Relaxed structures: Hg0.375Zn0.625S0.625Se0.375/Zn0.25Cd0.1875Mg0.5625S on GaAs(001)

Each layer is strained to the substrate's lattice, and an alloy is one quasirandom cell.

Bulk Hg0.375Zn0.625S0.625Se0.375, strained in its (001) plane (6 Hg, 10 S, 6 Se and 10 Zn atoms), relaxed in r2SCAN+rVV10:
32
Lattice="7.9917 0 0 0 7.9917 0 0 0 11.3834" pbc="T T T"
Zn 3.963 7.976 0.527
Zn 4.018 4.009 0.592
Zn 7.963 4.073 0.63
Hg 0.133 7.942 0.568
S 5.985 4.04 1.822
Se 1.997 4.006 2.043
Se 5.899 7.963 1.966
Se 2.172 7.957 2.223
Zn 1.971 2.037 3.519
Hg 6.009 2.108 3.469
Zn 2.024 5.913 3.599
Hg 5.942 5.896 3.58
S 0.105 2.032 4.901
S 0.104 5.953 4.916
Se 3.896 2.161 5.036
S 3.873 5.822 5.042
Hg 7.962 0.007 6.438
Hg 4.016 7.936 6.424
Hg 0.007 3.985 6.573
Zn 3.97 4.067 6.56
S 5.848 4.012 7.946
S 2.136 4.02 7.98
Se 1.997 7.985 8.115
S 5.982 7.973 8.069
Zn 5.87 2.017 9.247
Zn 2.1 2.111 9.313
Zn 5.956 5.966 9.304
Zn 2.028 5.896 9.365
Se 7.974 2.152 10.521
S 7.983 5.841 10.511
S 3.991 2.015 10.679
S 3.992 5.973 10.656

A superlattice of the two layers (5 Cd, 9 Hg, 12 Mg, 38 S, 10 Se and 22 Zn atoms), relaxed in r2SCAN:
96
Lattice="7.9917 0 0 0 7.9917 0 0 0 33.7954" pbc="T T T"
Zn 0.03 3.965 0.596
Zn 3.959 3.963 0.618
Zn 3.9 7.987 0.602
Hg 0.166 7.979 0.651
S 5.997 3.972 1.765
Se 5.889 7.973 1.97
Se 1.985 3.983 2.119
Se 2.166 7.963 2.334
Hg 6.001 2.107 3.499
Hg 5.962 5.85 3.517
Zn 1.966 2.042 3.616
Zn 2.019 5.902 3.666
S 0.081 2.025 4.964
S 0.078 5.948 4.951
Se 3.91 2.151 5.096
S 3.909 5.816 5.056
Hg 4.019 7.914 6.472
Hg 7.951 7.983 6.495
Hg 7.985 3.99 6.62
Zn 3.973 4.075 6.591
S 2.136 4.032 8.011
S 5.836 4.018 7.993
S 5.975 7.976 8.136
Se 1.997 0.001 8.17
Zn 5.858 2.03 9.3
Zn 2.098 2.135 9.364
Zn 2.031 5.895 9.414
Zn 5.946 5.962 9.358
Se 7.966 2.193 10.57
S 7.977 5.817 10.555
S 3.99 2.044 10.744
S 3.991 5.966 10.722
Hg 0.105 7.949 11.921
Zn 3.965 7.988 11.95
Zn 4.031 4.022 12.083
Zn 7.95 4.086 12.112
S 5.991 4.067 13.358
Se 5.91 7.96 13.378
Se 1.992 4.044 13.526
Se 2.132 7.986 13.579
Zn 1.964 2.023 14.928
Hg 6.055 2.064 14.935
Zn 2.019 6.012 15.022
Hg 5.972 5.978 15.101
S 0.151 1.963 16.393
Se 3.884 1.996 16.42
S 0.158 6.046 16.444
S 3.84 6.038 16.491
Zn 0.084 0.03 17.724
Mg 0.104 3.981 17.774
Zn 3.932 7.977 17.792
Mg 3.946 4.05 17.876
S 6.017 0.001 18.911
S 6.037 4.008 19.051
S 1.99 0.07 19.158
S 2.002 3.951 19.307
Cd 5.994 1.955 20.523
Cd 6.003 6.05 20.535
Zn 2.015 1.967 20.57
Mg 1.999 6.046 20.558
S 0.107 1.994 21.94
S 3.905 1.938 21.977
S 0.063 5.999 21.991
S 3.945 6.054 22.007
Mg 0.027 0.009 23.332
Zn 3.964 0.004 23.321
Mg 0.033 3.989 23.349
Mg 3.969 3.995 23.342
S 5.934 7.94 24.603
S 5.995 4.06 24.699
S 2.053 7.984 24.688
S 2.004 3.99 24.787
Mg 2.012 1.95 26.12
Cd 5.987 1.963 26.131
Mg 2.009 6.027 26.135
Mg 5.98 6.041 26.142
S 0.011 6.047 27.54
S 0.07 1.919 27.577
S 3.931 1.918 27.587
S 3.983 6.047 27.554
Mg 0.033 3.983 28.891
Mg 3.975 3.982 28.869
Zn 0.031 7.975 28.9
Zn 3.963 7.977 28.903
S 5.99 7.977 30.119
S 5.984 3.98 30.177
S 2 0.036 30.257
S 2.023 3.936 30.296
Zn 2.017 1.989 31.608
Mg 2.015 5.977 31.624
Cd 5.96 1.966 31.699
Cd 5.945 5.996 31.693
S 0.139 2.088 32.997
S 0.074 5.856 33.04
S 3.841 1.972 33.107
S 3.889 5.983 33.167
